Relaxed structures: P63/mmc TaS2(0001) on Cmcm HfSi2(001)

14 cells of TaS2(0001) on 5 of HfSi2(001), with [7-5-20] along [510]; the film is strained by +1.8% and −2.6% in the plane and +0.2% along its normal. The learned potential PET-MAD placed the film on the substrate, for up to three pairs of terminations. DFT then relaxed up to 6 Å on each side of the interface, with the rest of the substrate held and the rest of the film rigid, and the same atoms of each slab alone.

The interface (35 Hf, 56 S, 70 Si and 28 Ta atoms), relaxed in r2SCAN+rVV10:
189
Lattice="-9.1237 -7.271 0 9.1237 -7.271 0 0 0 35.84" pbc="T T F"
Si -7.294 -7.815 6.628
Si -3.645 -7.815 6.628
Si 0.005 -7.815 6.628
Si 3.654 -7.815 6.628
Si 7.304 -7.815 6.628
Hf 0.001 -13.024 6.894
Si -1.819 -10.957 6.904
Si 1.83 -10.957 6.904
Hf -5.473 -5.753 6.894
Hf -1.823 -5.753 6.894
Hf 1.826 -5.753 6.894
Hf 5.476 -5.753 6.894
Si -3.644 -3.686 6.904
Si 0.005 -3.686 6.904
Si 3.655 -3.686 6.904
Si -3.647 -10.9 8.579
Si 0.002 -10.9 8.579
Si 3.652 -10.9 8.579
Hf -5.473 -8.773 8.551
Hf -1.823 -8.773 8.551
Hf 1.826 -8.773 8.551
Hf 5.476 -8.773 8.551
Si -7.298 -6.547 8.62
Si -3.648 -6.547 8.62
Si 0.001 -6.547 8.62
Si 3.651 -6.547 8.62
Si 7.3 -6.547 8.62
Si -1.822 -3.629 8.579
Si 1.827 -3.629 8.579
Hf 0.002 -1.502 8.551
Hf 0.001 -13.006 10.448
Si -7.297 -8.077 10.43
Si -3.648 -8.077 10.43
Si 0.002 -8.077 10.43
Si 3.651 -8.077 10.43
Si 7.301 -8.077 10.43
Hf -5.474 -5.735 10.448
Hf -1.824 -5.735 10.448
Hf 1.825 -5.735 10.448
Hf 5.475 -5.735 10.448
Si -1.822 -10.902 10.459
Si 1.827 -10.902 10.459
Si -3.647 -3.631 10.459
Si 0.002 -3.631 10.459
Si 3.652 -3.631 10.459
Si -3.649 -10.906 12.253
Si 0 -10.905 12.253
Si 3.649 -10.906 12.253
Hf -5.474 -8.806 12.253
Hf -1.825 -8.806 12.253
Hf 1.825 -8.806 12.253
Hf 5.474 -8.806 12.253
Si -7.299 -6.495 12.253
Si -3.65 -6.495 12.253
Si 0 -6.495 12.253
Si 3.649 -6.495 12.253
Si 7.299 -6.495 12.253
Si -1.825 -3.635 12.253
Si 1.825 -3.635 12.253
Hf 0 -1.534 12.253
Hf 5.472 -5.756 14.048
Hf -0.001 -13.015 14.051
Si -1.812 -10.905 14.072
Si 1.836 -10.891 14.103
Si -7.33 -8.072 14.064
Si -3.668 -8.059 14.055
Si 7.296 -8.063 14.092
Si 0.015 -8.031 14.087
Si 3.665 -8.03 14.109
Hf -1.826 -5.756 14.087
Hf 1.825 -5.761 14.068
Hf -5.484 -5.745 14.072
Si -0.015 -3.655 14.108
Si 3.635 -3.655 14.071
Si -3.653 -3.635 14.114
Si -3.627 -10.887 15.856
Si 0 -10.861 15.925
Hf -5.531 -8.79 15.901
Hf -1.859 -8.761 15.882
Si -7.338 -6.582 15.85
Si -3.678 -6.587 15.877
Si 0.027 -6.529 15.932
Si 3.666 -6.486 15.902
Si 7.303 -6.526 15.851
Si 3.628 -10.904 16.003
Hf 1.849 -8.755 15.987
Hf 5.488 -8.776 16.03
Si -1.85 -3.678 16.034
Si 1.827 -3.672 15.955
Hf -0.031 -1.541 15.989
Si 3.708 -3.665 17.536
Hf 0.014 -13.042 17.606
Si -1.783 -10.85 17.627
Hf -5.534 -5.921 17.619
Hf 5.569 -5.688 17.638
Si 1.823 -10.94 17.729
Hf -1.885 -5.979 17.702
Si -3.698 -3.79 17.737
Si -0.029 -3.801 17.69
Si -3.766 -8.046 17.81
Si -0.022 -7.994 17.783
Hf 1.904 -5.819 17.8
Si -7.377 -7.944 17.881
Si 3.764 -7.796 17.919
Si 7.325 -7.815 17.91
S -1.147 -9.801 20.041
S 0.164 -12.861 20.131
S 2.138 -10.325 20.072
S -4.366 -9.207 20.065
S 0.9 -7.089 20.105
S -2.378 -6.574 20.136
S -5.663 -6.072 20.139
S 6 -5.108 20.119
S 2.75 -4.579 20.104
S -0.462 -3.965 20.108
S -3.701 -3.517 20.131
S 1.508 -1.434 20.115
S 7.354 -8.231 20.178
S 4.103 -7.772 20.221
Ta 0.638 -9.082 21.616
Ta -2.592 -8.566 21.643
Ta 1.936 -12.165 21.711
Ta -1.346 -11.641 21.685
Ta 3.874 -9.648 21.726
Ta -5.843 -8.032 21.675
Ta 5.856 -6.994 21.726
Ta 2.615 -6.465 21.747
Ta -0.613 -5.909 21.686
Ta -3.906 -5.399 21.718
Ta 4.526 -3.85 21.67
Ta 1.3 -3.347 21.695
Ta -1.961 -2.846 21.722
Ta 0.004 -0.24 21.7
S 0.16 -12.863 23.222
S 2.088 -10.265 23.239
S -1.108 -9.742 23.2
S -4.346 -9.226 23.206
S 0.832 -7.195 23.208
S -2.389 -6.655 23.193
S -5.678 -6.124 23.223
S 6.027 -5.063 23.226
S 2.803 -4.548 23.247
S 1.513 -1.439 23.224
S 7.368 -8.197 23.25
S 4.101 -7.717 23.263
S -0.442 -4.036 23.256
S -3.72 -3.528 23.276
S 3.603 -11.485 26.184
S 0.344 -10.966 26.184
S -2.914 -10.446 26.184
S 5.558 -8.888 26.184
S 2.299 -8.369 26.184
S -0.959 -7.85 26.184
S -4.218 -7.33 26.184
S -7.476 -6.811 26.184
S 7.513 -6.292 26.184
S 4.254 -5.772 26.184
S 0.996 -5.253 26.184
S -2.263 -4.734 26.184
S 2.951 -2.656 26.184
S -0.307 -2.137 26.184
Ta 1.846 -12.179 27.734
Ta -1.412 -11.66 27.734
Ta 3.802 -9.583 27.734
Ta 0.543 -9.063 27.734
Ta -2.715 -8.544 27.734
Ta -5.974 -8.025 27.734
Ta 5.757 -6.986 27.734
Ta 2.498 -6.466 27.734
Ta -0.76 -5.947 27.734
Ta -4.019 -5.428 27.734
Ta 4.453 -3.87 27.734
Ta 1.195 -3.35 27.734
Ta -2.064 -2.831 27.734
Ta -0.109 -0.234 27.734
S 3.603 -11.486 29.298
S 0.345 -10.966 29.298
S -2.914 -10.447 29.298
S 5.558 -8.889 29.298
S 2.3 -8.369 29.298
S -0.959 -7.85 29.298
S -4.217 -7.331 29.298
S -7.476 -6.811 29.298
S 7.513 -6.292 29.298
S 4.255 -5.773 29.298
S 0.996 -5.253 29.298
S -2.262 -4.734 29.298
S 2.952 -2.656 29.298
S -0.307 -2.137 29.298

The strained slab of P63/mmc TaS2(0001) alone (56 S and 28 Ta atoms), relaxed in r2SCAN+rVV10:
84
Lattice="-9.1237 -7.271 0 9.1237 -7.271 0 0 0 22.4" pbc="T T F"
S 0.117 -12.862 6.594
S 2.072 -10.265 6.594
S -1.187 -9.746 6.594
S -4.445 -9.226 6.594
S 7.285 -8.188 6.595
S 4.027 -7.668 6.594
S 0.768 -7.149 6.594
S -2.49 -6.63 6.594
S -5.748 -6.11 6.595
S 5.982 -5.071 6.594
S 2.723 -4.552 6.594
S -0.535 -4.033 6.594
S -3.794 -3.513 6.595
S 1.42 -1.436 6.594
Ta 1.865 -12.167 8.154
Ta -1.392 -11.648 8.154
Ta 3.821 -9.57 8.154
Ta 0.563 -9.052 8.154
Ta -2.696 -8.531 8.154
Ta -5.954 -8.013 8.155
Ta 5.776 -6.973 8.154
Ta 2.518 -6.454 8.154
Ta -0.741 -5.935 8.154
Ta -3.998 -5.416 8.154
Ta 4.473 -3.858 8.154
Ta 1.214 -3.338 8.154
Ta -2.044 -2.82 8.155
Ta -0.089 -0.222 8.154
S 0.115 -12.859 9.708
S 2.07 -10.263 9.708
S -1.189 -9.743 9.708
S -4.447 -9.224 9.708
S 7.283 -8.185 9.707
S 4.025 -7.666 9.708
S 0.766 -7.146 9.708
S -2.492 -6.627 9.708
S -5.75 -6.108 9.708
S 5.98 -5.068 9.708
S 2.721 -4.55 9.708
S -0.537 -4.031 9.708
S -3.796 -3.511 9.708
S 1.418 -1.433 9.708
S 3.548 -11.453 12.691
S 0.289 -10.933 12.691
S -2.969 -10.414 12.691
S 5.503 -8.856 12.691
S 2.244 -8.336 12.691
S -1.014 -7.817 12.691
S -4.273 -7.298 12.691
S -7.531 -6.778 12.691
S 7.458 -6.259 12.691
S 4.199 -5.74 12.691
S 0.941 -5.22 12.691
S -2.318 -4.701 12.691
S 2.896 -2.623 12.691
S -0.363 -2.104 12.691
Ta 1.791 -12.147 14.241
Ta -1.467 -11.627 14.241
Ta 3.746 -9.55 14.241
Ta 0.488 -9.031 14.241
Ta -2.77 -8.511 14.241
Ta -6.029 -7.992 14.241
Ta 5.702 -6.953 14.241
Ta 2.443 -6.434 14.241
Ta -0.815 -5.915 14.241
Ta -4.074 -5.395 14.241
Ta 4.398 -3.837 14.241
Ta 1.14 -3.318 14.241
Ta -2.119 -2.798 14.241
Ta -0.164 -0.202 14.241
S 3.548 -11.453 15.805
S 0.29 -10.933 15.805
S -2.969 -10.414 15.805
S 5.503 -8.856 15.805
S 2.245 -8.337 15.805
S -1.014 -7.817 15.805
S -4.272 -7.298 15.805
S -7.531 -6.779 15.805
S 7.458 -6.259 15.805
S 4.2 -5.74 15.805
S 0.941 -5.221 15.805
S -2.317 -4.701 15.805
S 2.896 -2.624 15.805
S -0.362 -2.104 15.805
